Relaxed structures: I4/mmm Th2N2Te(101) on Pmn21 Cu2CdSiSe4(010)

4 cells of Th2N2Te(101) on 2 of Cu2CdSiSe4(010), with [010] along [100]; the film is strained by −2.5% and −4.4% in the plane and +2.2% along its normal. The learned potential PET-MAD placed the film on the substrate, for up to three pairs of terminations. DFT then relaxed up to 6 Å on each side of the interface, with the rest of the substrate held and the rest of the film rigid, and the same atoms of each slab alone.

The interface (16 Cd, 32 Cu, 40 N, 64 Se, 16 Si, 20 Te and 40 Th atoms), relaxed in r2SCAN+rVV10:
228
Lattice="0 7.9889 0 -13.1128 0 0 0 0 60.48" pbc="T T F"
Se -7.396 2.194 7.6
Se -0.84 2.194 7.6
Se -7.393 5.81 7.605
Se -0.837 5.81 7.605
Cu -9.556 2.037 8.438
Cu -3 2.037 8.438
Se -10.867 3.993 8.428
Se -4.311 3.993 8.428
Cu -9.558 5.947 8.443
Cu -3.002 5.947 8.443
Si -6.614 4 8.755
Si -0.057 4 8.755
Cd -6.699 0.011 8.94
Cd -0.143 0.011 8.94
Se -10.552 -0.001 9.038
Se -3.996 -0.001 9.038
Cd -9.869 3.994 10.934
Cd -3.313 3.994 10.934
Se -7.203 3.996 10.991
Se -0.646 3.996 10.991
Si -9.88 0.001 11.222
Si -3.323 0.001 11.222
Se -7.596 0 11.423
Se -1.04 0 11.423
Cu -6.556 2.005 12.174
Cu 0 2.005 12.174
Cu -6.556 5.984 12.174
Cu 0 5.984 12.174
Se -10.726 1.82 12.303
Se -4.169 1.82 12.303
Se -10.726 6.169 12.303
Se -4.169 6.169 12.303
Se -7.448 2.175 14.427
Se -0.891 2.175 14.427
Se -7.448 5.814 14.427
Se -0.891 5.814 14.427
Cu -9.835 1.989 14.556
Cu -3.278 1.989 14.556
Cu -9.835 6 14.556
Cu -3.278 6 14.556
Se -10.873 3.994 15.348
Se -4.316 3.994 15.348
Si -6.609 3.994 15.548
Si -0.053 3.994 15.548
Se -10.487 0 15.741
Cd -6.58 0 15.719
Se -3.93 0 15.741
Cd -0.023 0 15.719
Cd -9.858 3.994 17.785
Se -7.209 3.994 17.763
Cd -3.301 3.994 17.785
Se -0.652 3.994 17.763
Si -9.887 0 17.956
Si -3.331 0 17.956
Se -7.594 0 18.156
Se -1.038 0 18.156
Cu -6.556 2.005 18.948
Cu 0 2.005 18.948
Cu -6.556 5.984 18.948
Cu 0 5.984 18.948
Se -10.726 1.82 19.077
Se -4.169 1.82 19.077
Se -10.726 6.169 19.077
Se -4.169 6.169 19.077
Se -7.448 2.175 21.201
Se -0.891 2.175 21.201
Se -7.448 5.814 21.201
Se -0.891 5.814 21.201
Cu -9.835 1.989 21.33
Cu -3.278 1.989 21.33
Cu -9.835 6 21.33
Cu -3.278 6 21.33
Se -10.873 3.994 22.122
Se -4.316 3.994 22.122
Si -6.609 3.994 22.323
Si -0.053 3.994 22.323
Se -10.487 0 22.516
Cd -6.58 0 22.494
Se -3.93 0 22.516
Cd -0.023 0 22.494
Se -7.209 3.994 24.538
Se -0.652 3.994 24.538
Cd -9.858 3.994 24.56
Cd -3.301 3.994 24.56
Si -9.887 0 24.731
Si -3.331 0 24.731
Se -7.594 0 24.931
Se -1.038 0 24.931
Cu -6.556 2.005 25.723
Cu 0 2.005 25.723
Cu -6.556 5.984 25.723
Cu 0 5.984 25.723
Se -10.726 1.82 25.852
Se -4.169 1.82 25.852
Se -10.726 6.169 25.852
Se -4.169 6.169 25.852
Se -7.448 2.175 27.976
Se -0.891 2.175 27.976
Se -7.448 5.814 27.976
Se -0.891 5.814 27.976
Cu -9.821 1.888 28.118
Cu -3.259 2.011 28.083
Cu -9.819 5.928 28.079
Cu -3.265 6.018 28.106
Se -10.913 3.928 28.776
Se -4.336 4.007 28.819
Se -3.903 0.035 29.246
Si -6.615 4.016 29.159
Si -0.096 3.988 29.157
Se -10.569 7.879 29.207
Cd -6.516 7.979 29.161
Cd -0.139 7.979 29.359
Cd -9.718 3.681 31.052
Cd -3.145 4.362 31.124
Se -0.551 4.095 31.348
Si -9.827 7.766 31.348
Se -7.112 4.038 31.402
Si -3.31 0.116 31.459
Se -7.578 0.106 31.572
Se -1.088 0.077 31.809
Se -4.003 2.095 32.418
Se -10.431 5.835 32.504
Se -10.667 1.525 32.553
Se -4.206 6.327 32.606
Cu -6.632 6.232 32.844
Cu -5.61 2.131 34.031
Cu -12.113 5.203 34.044
Cu -11.927 0.705 34.352
Th -8.362 0.395 34.618
Th -1.614 2.439 34.608
Th -8.368 4.389 34.638
N -7.274 6.353 34.733
Th -1.754 6.485 34.674
N -7.274 2.394 34.823
N -0.59 4.49 34.786
N -0.598 0.44 34.957
Te -4.064 4.373 35.937
Te -4.071 0.454 36.025
Te -10.652 2.457 36.078
Te -10.662 6.479 36.069
N -7.694 0.392 36.816
N -1.133 2.47 36.845
N -7.721 4.411 36.812
N -1.164 6.432 36.88
Th -6.584 2.403 37.13
Th -6.57 6.393 37.066
Th -0.033 0.449 37.247
Th -0.031 4.457 37.19
Th -9.272 0.414 38.594
Th -2.761 2.447 38.585
Th -9.284 4.424 38.601
Th -2.771 6.426 38.603
N -1.631 0.443 38.916
N -8.142 2.422 38.887
N -1.61 4.435 38.908
N -8.13 6.41 38.879
Te -5.212 0.438 39.889
Te -11.769 2.435 39.889
Te -5.212 4.432 39.889
Te -11.769 6.429 39.889
N -8.803 0.439 40.884
N -2.247 2.436 40.884
N -8.803 4.433 40.884
N -2.247 6.43 40.884
Th -1.141 0.42 41.22
Th -7.698 2.418 41.22
Th -1.141 4.415 41.22
Th -7.698 6.412 41.22
Th -10.436 0.465 42.568
Th -3.88 2.462 42.568
Th -10.436 4.46 42.568
Th -3.88 6.457 42.568
N -2.781 0.443 42.898
N -9.338 2.441 42.898
N -2.781 4.438 42.898
N -9.338 6.435 42.898
Te -6.382 0.438 43.883
Te -12.939 2.435 43.883
Te -6.382 4.432 43.883
Te -12.939 6.429 43.883
N -9.973 0.439 44.877
N -3.417 2.436 44.877
N -9.973 4.433 44.877
N -3.417 6.43 44.877
Th -2.311 0.42 45.213
Th -8.868 2.418 45.213
Th -2.311 4.415 45.213
Th -8.868 6.412 45.213
Th -11.606 0.465 46.562
Th -5.05 2.462 46.562
Th -11.606 4.46 46.562
Th -5.05 6.457 46.562
N -3.952 0.443 46.892
N -10.508 2.441 46.892
N -3.952 4.438 46.892
N -10.508 6.435 46.892
Te -7.553 0.438 47.876
Te -0.996 2.435 47.876
Te -7.553 4.432 47.876
Te -0.996 6.429 47.876
N -11.125 0.45 48.859
N -4.568 2.447 48.859
N -11.125 4.445 48.859
N -4.568 6.442 48.859
Th -3.414 0.45 49.126
Th -9.971 2.448 49.126
Th -3.414 4.445 49.126
Th -9.971 6.442 49.126
Th -12.701 0.45 50.634
Th -6.144 2.447 50.634
Th -12.701 4.444 50.634
Th -6.144 6.442 50.634
N -4.993 0.449 50.887
N -11.55 2.447 50.887
N -4.993 4.444 50.887
N -11.55 6.441 50.887
Te -8.521 0.45 51.875
Te -1.965 2.447 51.875
Te -8.521 4.445 51.875
Te -1.965 6.442 51.875
N -11.905 0.449 52.872
N -5.348 2.447 52.872
N -11.905 4.444 52.872
N -5.348 6.441 52.872
Th -4.373 0.452 52.973
Th -10.929 2.449 52.973
Th -4.373 4.446 52.973
Th -10.929 6.444 52.973

The strained slab of I4/mmm Th2N2Te(101) alone (40 N, 20 Te and 40 Th atoms), relaxed in r2SCAN+rVV10:
100
Lattice="0 7.9889 0 -13.1128 0 0 0 0 32" pbc="T T F"
Th -8.231 0.403 6.884
Th -1.674 2.401 6.884
Th -8.231 4.398 6.884
Th -1.674 6.395 6.884
N -0.68 0.403 7.002
N -7.237 2.401 7.002
N -0.68 4.398 7.002
N -7.237 6.395 7.002
Te -4.015 0.403 8.063
Te -10.572 2.4 8.063
Te -4.015 4.398 8.063
Te -10.572 6.395 8.063
N -7.593 0.403 8.986
N -1.037 2.401 8.986
N -7.593 4.398 8.986
N -1.037 6.395 8.986
Th -13.012 0.403 9.24
Th -6.456 2.401 9.239
Th -13.012 4.398 9.24
Th -6.455 6.395 9.239
Th -9.188 0.403 10.726
Th -2.632 2.4 10.726
Th -9.188 4.397 10.726
Th -2.632 6.395 10.726
N -1.478 0.404 11.008
N -8.035 2.401 11.008
N -1.478 4.398 11.008
N -8.035 6.395 11.008
Te -5.081 0.409 11.997
Te -11.637 2.406 11.997
Te -5.081 4.403 11.997
Te -11.637 6.4 11.997
N -8.672 0.41 12.992
N -2.115 2.407 12.992
N -8.672 4.404 12.992
N -2.115 6.402 12.992
Th -1.01 0.392 13.328
Th -7.566 2.389 13.328
Th -1.01 4.386 13.328
Th -7.566 6.383 13.328
Th -10.305 0.436 14.677
Th -3.748 2.434 14.677
Th -10.305 4.431 14.677
Th -3.748 6.428 14.677
N -2.65 0.415 15.007
N -9.206 2.412 15.007
N -2.65 4.409 15.007
N -9.206 6.406 15.007
Te -6.251 0.409 15.991
Te -12.807 2.406 15.991
Te -6.251 4.403 15.991
Te -12.807 6.4 15.991
N -9.842 0.41 16.986
N -3.285 2.407 16.986
N -9.842 4.404 16.986
N -3.285 6.402 16.986
Th -2.18 0.392 17.322
Th -8.736 2.389 17.322
Th -2.18 4.386 17.322
Th -8.736 6.383 17.322
Th -11.475 0.436 18.67
Th -4.918 2.434 18.67
Th -11.475 4.431 18.67
Th -4.918 6.428 18.67
N -3.82 0.415 19
N -10.376 2.412 19
N -3.82 4.409 19
N -10.376 6.406 19
Te -7.421 0.409 19.985
Te -0.865 2.406 19.985
Te -7.421 4.403 19.985
Te -0.865 6.4 19.985
N -10.993 0.421 20.967
N -4.437 2.419 20.967
N -10.993 4.416 20.967
N -4.437 6.413 20.967
Th -3.283 0.422 21.234
Th -9.839 2.419 21.234
Th -3.283 4.416 21.234
Th -9.839 6.413 21.234
Th -12.569 0.421 22.742
Th -6.013 2.418 22.742
Th -12.569 4.416 22.742
Th -6.013 6.413 22.742
N -4.862 0.421 22.996
N -11.418 2.418 22.996
N -4.862 4.415 22.996
N -11.418 6.412 22.996
Te -8.389 0.421 23.984
Te -1.833 2.419 23.984
Te -8.389 4.416 23.984
Te -1.833 6.413 23.984
N -11.773 0.421 24.981
N -5.217 2.418 24.981
N -11.773 4.415 24.981
N -5.217 6.412 24.981
Th -4.241 0.423 25.081
Th -10.798 2.42 25.081
Th -4.241 4.417 25.081
Th -10.798 6.415 25.081
